Relaxed structures: P63/mmc Mg(0001) on P63/mmc LiO(11-20)

10 cells of Mg(0001) on 2 of LiO(11-20), with [1-100] along [1-100]; the film is strained by −1.3% and −3.7% in the plane and +1.2% along its normal. The learned potential PET-MAD placed the film on the substrate, for up to three pairs of terminations. DFT then relaxed up to 6 Å on each side of the interface, with the rest of the substrate held and the rest of the film rigid, and the same atoms of each slab alone.

The interface (Li88Mg50O88), relaxed in r2SCAN+rVV10:
226
Lattice="5.3701 0 0 0 15.1248 0 0 0 43.2" pbc="T T F"
O 1.577 1.129 7.55
Li 3.24 1.89 7.499
O 1.579 2.653 7.545
O 3.803 4.911 7.546
Li 2.137 5.669 7.499
O 3.799 6.433 7.541
O 1.577 8.691 7.55
Li 3.24 9.453 7.499
O 1.579 10.215 7.545
O 3.803 12.473 7.546
Li 2.137 13.231 7.499
O 3.799 13.996 7.541
Li 5.37 0.001 7.707
Li 0.002 3.781 7.709
Li 5.37 7.564 7.707
Li 0.002 11.344 7.709
Li 2.681 0.004 9.015
O 4.364 1.132 8.985
O 4.367 2.649 8.986
Li 2.687 3.78 9.017
O 1.013 4.912 8.983
O 1.008 6.43 8.984
Li 2.681 7.567 9.015
O 4.364 8.695 8.985
O 4.367 10.211 8.986
Li 2.687 11.342 9.017
O 1.013 12.474 8.983
O 1.008 13.993 8.984
Li 0.817 1.892 9.088
Li 4.557 5.673 9.086
Li 0.817 9.454 9.088
Li 4.557 13.235 9.086
Li 5.367 0.002 10.649
O 1.757 1.125 10.605
Li 3.542 1.89 10.587
O 1.758 2.655 10.604
Li 5.37 3.781 10.65
O 3.617 4.906 10.604
Li 1.828 5.672 10.586
O 3.615 6.437 10.604
Li 5.367 7.564 10.649
O 1.757 8.687 10.605
Li 3.542 9.452 10.587
O 1.758 10.217 10.604
Li 5.37 11.343 10.65
O 3.617 12.469 10.604
Li 1.828 13.234 10.586
O 3.615 13.999 10.604
Li 2.685 0 12.134
O 4.475 1.121 12.134
Li 0.895 1.891 12.134
O 4.475 2.66 12.134
Li 2.685 3.781 12.134
O 0.895 4.902 12.134
Li 4.475 5.672 12.134
O 0.895 6.441 12.134
Li 2.685 7.562 12.134
O 4.475 8.683 12.134
Li 0.895 9.453 12.134
O 4.475 10.223 12.134
Li 2.685 11.344 12.134
O 0.895 12.464 12.134
Li 4.475 13.234 12.134
O 0.895 14.004 12.134
Li 0 0 13.684
O 1.79 1.121 13.684
Li 3.58 1.891 13.684
O 1.79 2.66 13.684
Li 0 3.781 13.684
O 3.58 4.902 13.684
Li 1.79 5.672 13.684
O 3.58 6.441 13.684
Li 0 7.562 13.684
O 1.79 8.683 13.684
Li 3.58 9.453 13.684
O 1.79 10.223 13.684
Li 0 11.344 13.684
O 3.58 12.464 13.684
Li 1.79 13.234 13.684
O 3.58 14.004 13.684
Li 2.685 0 15.234
O 4.475 1.121 15.234
Li 0.895 1.891 15.234
O 4.475 2.66 15.234
Li 2.685 3.781 15.234
O 0.895 4.902 15.234
Li 4.475 5.672 15.234
O 0.895 6.441 15.234
Li 2.685 7.562 15.234
O 4.475 8.683 15.234
Li 0.895 9.453 15.234
O 4.475 10.223 15.234
Li 2.685 11.344 15.234
O 0.895 12.464 15.234
Li 4.475 13.234 15.234
O 0.895 14.004 15.234
Li 0 0 16.784
O 1.79 1.121 16.784
Li 3.58 1.891 16.784
O 1.79 2.66 16.784
Li 0 3.781 16.784
O 3.58 4.902 16.784
Li 1.79 5.672 16.784
O 3.58 6.441 16.784
Li 0 7.562 16.784
O 1.79 8.683 16.784
Li 3.58 9.453 16.784
O 1.79 10.223 16.784
Li 0 11.344 16.784
O 3.58 12.464 16.784
Li 1.79 13.234 16.784
O 3.58 14.004 16.784
Li 2.685 0 18.335
O 4.475 1.121 18.335
Li 0.895 1.891 18.335
O 4.475 2.66 18.335
Li 2.685 3.781 18.335
O 0.895 4.902 18.335
Li 4.475 5.672 18.335
O 0.895 6.441 18.335
Li 2.685 7.562 18.335
O 4.475 8.683 18.335
Li 0.895 9.453 18.335
O 4.475 10.223 18.335
Li 2.685 11.344 18.335
O 0.895 12.464 18.335
Li 4.475 13.234 18.335
O 0.895 14.004 18.335
O 3.509 6.423 19.684
Li 5.338 7.6 19.727
Li 0.077 15.071 19.679
O 3.542 4.907 19.816
Li 1.844 13.157 19.808
O 3.641 14.133 19.776
O 1.684 2.623 19.897
Li 1.765 5.78 19.923
O 3.664 12.615 19.907
Li 3.533 2.157 20.004
O 1.709 8.696 19.956
O 1.632 10.218 19.97
Li 5.175 11.135 19.969
Li 0.019 3.901 20.112
O 1.538 1.196 20.383
Li 3.504 8.899 20.631
Li 2.467 3.97 21.123
Li 4.544 5.966 21.116
Li 2.791 11.274 21.075
Li 4.627 13.525 21.349
O 1.13 13.896 21.304
Li 2.714 14.959 21.26
O 0.895 5.14 21.445
Li 0.46 9.248 21.359
O 4.359 10.526 21.591
O 4.112 2.918 21.712
Li 5.349 1.436 21.768
O 4.711 7.745 21.787
O 1.43 12.511 21.842
O 4.253 0.021 22.446
Li 0.158 3.925 22.567
Li 0.703 6.687 22.593
Li 3.259 1.617 22.731
Li 4.101 9.288 22.93
Li 5.362 11.44 22.914
Li 0.653 14.134 23.053
Li 3.709 7.014 23.265
Li 2.683 12.673 23.311
Li 3.472 3.79 23.402
O 4.899 12.908 24.225
O 2.667 8.302 24.298
O 2.06 14.373 24.308
Mg 3.985 14.631 24.337
O 2.562 2.299 24.363
O 2.653 5.297 24.385
O 5.136 3.776 24.453
O 5.087 9.964 24.478
O 5.253 6.852 24.555
O 2.302 11.519 24.7
Mg 1.574 9.793 24.876
Mg 1.575 3.828 25.127
Mg 1.532 0.856 25.243
Mg 1.707 6.823 25.155
Mg 4.363 5.336 25.338
Mg 4.122 11.453 25.285
Mg 4.253 2.319 25.414
Mg 4.347 8.395 25.352
Mg 1.194 12.97 25.363
Mg 5.085 0.7 27.721
Mg 2.454 5.299 28.008
Mg 2.444 8.346 27.995
Mg 5.121 9.863 28.035
Mg 2.407 11.365 28.01
Mg 2.411 14.388 28.044
Mg 2.417 2.275 28.055
Mg 5.135 3.782 28.081
Mg 5.143 6.83 28.054
Mg 5.082 12.867 28.104
Mg 1.51 0.774 30.643
Mg 4.195 2.286 30.643
Mg 1.51 3.798 30.643
Mg 4.195 5.311 30.643
Mg 1.51 6.823 30.643
Mg 4.195 8.336 30.643
Mg 1.51 9.848 30.643
Mg 4.195 11.361 30.643
Mg 1.51 12.873 30.643
Mg 4.195 14.386 30.643
Mg 5.123 0.768 33.266
Mg 2.438 2.281 33.266
Mg 5.123 3.793 33.266
Mg 2.438 5.306 33.266
Mg 5.123 6.818 33.266
Mg 2.438 8.331 33.266
Mg 5.123 9.843 33.266
Mg 2.438 11.356 33.266
Mg 5.123 12.868 33.266
Mg 2.438 14.381 33.266
Mg 1.51 0.775 35.913
Mg 4.195 2.288 35.913
Mg 1.51 3.8 35.913
Mg 4.195 5.313 35.913
Mg 1.51 6.825 35.913
Mg 4.195 8.338 35.913
Mg 1.51 9.85 35.913
Mg 4.195 11.363 35.913
Mg 1.51 12.875 35.913
Mg 4.195 14.388 35.913

The strained slab of P63/mmc Mg(0001) alone (Mg50), relaxed in r2SCAN+rVV10:
50
Lattice="5.3701 0 0 0 15.1248 0 0 0 24" pbc="T T F"
Mg 1.402 0.905 6.733
Mg 4.089 2.418 6.739
Mg 1.403 3.93 6.745
Mg 4.089 5.443 6.735
Mg 1.404 6.957 6.734
Mg 4.088 8.469 6.742
Mg 1.402 9.981 6.742
Mg 4.087 11.493 6.743
Mg 1.403 13.006 6.738
Mg 4.088 14.518 6.734
Mg 5.027 0.901 9.38
Mg 2.338 2.413 9.379
Mg 5.025 3.926 9.385
Mg 2.342 5.437 9.383
Mg 5.026 6.951 9.381
Mg 2.34 8.462 9.382
Mg 5.024 9.976 9.384
Mg 2.339 11.49 9.386
Mg 5.026 13.002 9.383
Mg 2.341 14.516 9.381
Mg 1.403 0.903 11.997
Mg 4.088 2.415 11.997
Mg 1.403 3.928 11.997
Mg 4.088 5.44 11.997
Mg 1.403 6.953 11.997
Mg 4.088 8.465 11.997
Mg 1.403 9.978 11.997
Mg 4.088 11.49 11.997
Mg 1.403 13.003 11.997
Mg 4.088 14.515 11.997
Mg 5.016 0.898 14.62
Mg 2.331 2.41 14.62
Mg 5.016 3.923 14.62
Mg 2.331 5.435 14.62
Mg 5.016 6.948 14.62
Mg 2.331 8.46 14.62
Mg 5.016 9.973 14.62
Mg 2.331 11.485 14.62
Mg 5.016 12.998 14.62
Mg 2.331 14.51 14.62
Mg 1.403 0.905 17.267
Mg 4.088 2.417 17.267
Mg 1.403 3.929 17.267
Mg 4.088 5.442 17.267
Mg 1.403 6.954 17.267
Mg 4.088 8.467 17.267
Mg 1.403 9.979 17.267
Mg 4.088 11.492 17.267
Mg 1.403 13.004 17.267
Mg 4.088 14.517 17.267
